Relaxed crystal structures

MnRu2Te (Fm-3m), relaxed in PBE:
{"group": "Fm-3m", "cell": {"a": 6.28}, "sites": [["Mn", "4a", 0, 0, 0], ["Te", "4b", 0.5, 0.5, 0.5], ["Ru", "8c", 0.25, 0.25, 0.25]]}

TaFeRu2 (Fm-3m), relaxed in PBE:
{"group": "Fm-3m", "cell": {"a": 6.176}, "sites": [["Fe", "4a", 0, 0, 0], ["Ta", "4b", 0.5, 0.5, 0.5], ["Ru", "8c", 0.25, 0.25, 0.25]]}
